Relaxed surfaces of MnAl16Zn8W6V (Pm)

Miller indices refer to the conventional cell with roughly a = 4.9 Å, b = 5.3 Å, c = 18.1 Å, beta = 100.3°. A slab's termination, or an adsorbate's site, needn't be the most stable one. Unless it was free, the lattice is the bulk crystal's, which may come from another functional.

A (001) slab (16 Al, 1 Mn, 1 V, 6 W and 8 Zn atoms, net moment 4.7 μB), relaxed in RPBE with the first 16 atoms held:
32
Lattice="4.9636 0 0 0 5.3886 0 0 0 30.6942" pbc="T T F"
Zn 3.162 1.298 6.061
Al 0.61 2.694 6.077
Zn 3.162 4.09 6.061
Mn 0.697 0 6.214
Zn 2.147 0 8.366
Al 4.604 1.359 8.384
W 2.132 2.694 8.433
Al 4.604 4.03 8.384
W 3.586 0 10.657
Al 1.117 1.345 10.657
Zn 3.617 2.694 10.682
Al 1.117 4.044 10.657
Zn 0.087 0 12.928
Al 2.567 1.349 12.934
Al 2.567 4.04 12.934
W 0.088 2.694 12.952
W 1.542 0 15.205
Al 4.023 1.347 15.21
Zn 1.541 2.694 15.207
Al 4.023 4.042 15.21
Zn 2.994 0 17.494
Al 0.515 1.349 17.484
W 2.993 2.694 17.456
Al 0.515 4.04 17.484
Zn 4.418 2.694 19.745
W 4.465 0 19.764
Al 1.97 1.342 19.764
Al 1.97 4.047 19.764
V 0.901 2.694 21.903
Al 3.442 1.376 22.07
Al 3.442 4.012 22.07
Al 0.942 0 22.22

A (001) slab with H added as an adsorbate (32 Al, 1 H, 2 Mn, 2 V, 12 W and 16 Zn atoms, net moment 9.6 μB), relaxed in RPBE with the first 32 atoms held:
65
Lattice="4.9636 5.3886 0 -4.9636 5.3886 0 0 0 30.6942" pbc="T T F"
Al 0.61 2.694 6.077
Zn -1.802 4.09 6.061
Zn 3.162 4.09 6.061
Zn -1.802 6.687 6.061
Zn 3.162 6.687 6.061
Al 0.61 8.083 6.077
Mn -4.266 5.389 6.214
Mn 0.697 5.389 6.214
Al -0.36 1.359 8.384
W 2.132 2.694 8.433
Al -0.36 4.03 8.384
Zn -2.816 5.389 8.366
Zn 2.147 5.389 8.366
Al -0.36 6.747 8.384
W 2.132 8.083 8.433
Al -0.36 9.419 8.384
Al 1.117 1.345 10.657
Zn -1.346 2.694 10.682
Al 1.117 4.044 10.657
W -1.378 5.389 10.657
W 3.586 5.389 10.657
Al 1.117 6.734 10.657
Zn -1.346 8.083 10.682
Al 1.117 9.432 10.657
Al -2.396 4.04 12.934
Al 2.567 4.04 12.934
Zn -4.876 5.389 12.928
Zn 0.087 5.389 12.928
Al -2.396 6.737 12.934
Al 2.567 6.737 12.934
W 0.088 2.694 12.952
W 0.088 8.083 12.952
Al -0.941 1.348 15.205
Zn 1.544 2.695 15.206
Al -0.939 4.042 15.21
W -3.42 5.389 15.207
W 1.543 5.389 15.209
Al -0.938 6.736 15.211
Zn 1.543 8.084 15.208
Al -0.938 9.43 15.21
Al 0.509 1.35 17.471
W -1.969 2.696 17.459
Al 0.518 4.041 17.486
Zn -1.96 5.389 17.5
Zn 2.999 5.389 17.492
Al 0.52 6.739 17.487
W -1.97 8.083 17.458
Al 0.523 9.431 17.486
Al -3.018 6.731 19.729
Zn -0.533 8.094 19.736
Zn -0.552 2.701 19.753
Al -2.985 4.046 19.775
Al 1.985 4.039 19.758
W -0.495 5.402 19.798
W 4.473 5.388 19.759
Al 1.982 6.726 19.768
V 0.91 2.688 21.897
V 0.866 8.03 21.921
Al -1.587 6.775 21.993
Al -1.515 3.997 22.097
Al 3.443 4.023 22.084
Al 3.477 6.755 22.073
Al -4.027 5.366 22.244
Al 0.997 5.362 22.182
H 0.198 6.799 23.101
